Relaxed structures: R-3m Y2C(10-14) on Fm-3m CaO(100)

2 cells of Y2C(10-14) on 5 of CaO(100), with [20-2-1] along [01-3]; the film is strained by +5.0% and +2.6% in the plane and −7.3% along its normal. The learned potential PET-MAD placed the film on the substrate, for up to three pairs of terminations. DFT then relaxed up to 6 Å on each side of the interface, with the rest of the substrate held and the rest of the film rigid, and the same atoms of each slab alone.

The interface (10 C, 40 Ca, 40 O and 20 Y atoms), relaxed in r2SCAN+rVV10:
110
Lattice="3.3892 6.7783 0 -6.7783 3.3892 0 0 0 43.2" pbc="T T F"
Ca -1.694 1.692 7.092
O -3.39 3.386 7.123
O -0.001 3.386 7.123
Ca -5.083 5.081 7.092
Ca -1.694 5.081 7.092
Ca 1.696 5.081 7.092
O -3.39 6.775 7.123
O -0.001 6.775 7.123
O 3.389 6.775 7.123
Ca -1.694 8.47 7.092
O -1.695 1.694 9.467
Ca -6.778 3.388 9.457
Ca -3.389 3.388 9.457
Ca 0.001 3.388 9.457
O -5.085 5.084 9.467
O -1.695 5.084 9.467
O 1.694 5.084 9.467
Ca -3.389 6.777 9.457
Ca 0.001 6.777 9.457
O -1.695 8.473 9.467
O 0 0 11.849
Ca -1.695 1.695 11.849
O -3.389 3.389 11.849
O 0 3.389 11.849
Ca -5.084 5.084 11.849
Ca -1.695 5.084 11.849
Ca 1.695 5.084 11.849
O -3.389 6.778 11.849
O 0 6.778 11.849
Ca -1.695 8.473 11.849
Ca 0 0 14.246
O -1.695 1.695 14.246
Ca -3.389 3.389 14.246
Ca 0 3.389 14.246
O -5.084 5.084 14.246
O -1.695 5.084 14.246
O 1.695 5.084 14.246
Ca -3.389 6.778 14.246
Ca 0 6.778 14.246
O -1.695 8.473 14.246
O 0 0 16.642
Ca -1.695 1.695 16.642
O -3.389 3.389 16.642
O 0 3.389 16.642
Ca -5.084 5.084 16.642
Ca -1.695 5.084 16.642
Ca 1.695 5.084 16.642
O -3.389 6.778 16.642
O 0 6.778 16.642
Ca -1.695 8.473 16.642
Ca 0 0 19.039
O -1.695 1.695 19.039
Ca -3.389 3.389 19.039
Ca 0 3.389 19.039
O -5.084 5.084 19.039
O -1.695 5.084 19.039
O 1.695 5.084 19.039
Ca -3.389 6.778 19.039
Ca 0 6.778 19.039
O -1.695 8.473 19.039
O 0.011 0.032 21.424
Ca -1.712 1.694 21.44
O -3.387 3.402 21.441
O -0.018 3.356 21.437
Ca -5.071 5.088 21.439
Ca -1.693 5.064 21.438
Ca 1.683 5.08 21.378
O -3.358 6.762 21.425
O -0.032 6.784 21.426
Ca -1.687 8.495 21.427
O 1.681 5.068 23.586
Ca 0.052 3.369 23.827
Ca -0.01 6.715 23.796
Ca 3.299 6.754 23.779
Ca -3.355 6.889 23.761
O -1.754 8.535 23.833
O -1.752 1.613 23.883
Ca -3.403 3.373 23.893
O -5.012 5.189 23.938
O -1.623 5.031 23.962
Y -4.805 5.433 26.258
Y -1.948 1.444 26.385
Y -1.387 4.742 26.385
C -3.43 3.418 26.453
Y -2.001 8.877 26.503
C -0.138 2.812 26.844
Y 1.994 5.402 28.823
Y -3.276 3.29 28.877
C 1.112 7.74 28.948
C -2.329 9.359 28.884
Y 0.054 1.658 28.952
Y -1.335 7.058 29.003
Y -0.484 4.59 31.327
Y -3.873 6.285 31.327
C 1.955 5.237 31.354
C -1.434 6.931 31.354
Y 1.003 7.578 31.381
Y -2.387 9.273 31.381
Y 0.396 2.119 33.68
Y -2.993 3.814 33.68
C -0.56 4.45 33.771
Y 1.891 5.11 33.795
C -3.95 6.145 33.771
Y -1.498 6.805 33.795
C 0.295 1.918 36.058
C -3.094 3.613 36.058
Y -0.652 4.265 36.147
Y -4.042 5.96 36.147
Y -2.085 1.397 36.176
Y -5.474 3.091 36.176

The strained slab of R-3m Y2C(10-14) alone (10 C and 20 Y atoms), relaxed in r2SCAN+rVV10:
30
Lattice="3.3892 6.7783 0 -6.7783 3.3892 0 0 0 23.04" pbc="T T F"
Y -0.789 4.113 6.619
Y -4.178 5.808 6.619
Y -2.237 1.216 6.687
Y -5.626 2.91 6.687
C 0.209 1.873 6.765
C -3.18 3.568 6.765
Y 0.11 1.673 9.129
Y -3.279 3.368 9.129
Y 1.984 5.419 9.077
Y -1.406 7.114 9.077
C 1.049 7.788 9.065
C -2.34 9.483 9.065
Y -0.524 4.63 11.494
C 1.915 5.277 11.521
Y -3.913 6.324 11.494
C -1.474 6.971 11.521
Y 0.962 7.618 11.548
Y -2.427 9.313 11.548
Y 0.355 2.159 13.847
Y -3.034 3.854 13.847
C -0.601 4.49 13.938
C -3.99 6.184 13.938
Y 1.85 5.15 13.961
Y -1.539 6.844 13.961
C 0.255 1.958 16.225
C -3.135 3.652 16.225
Y -2.125 1.436 16.343
Y -5.514 3.131 16.343
Y -0.693 4.305 16.314
Y -4.082 5.999 16.314
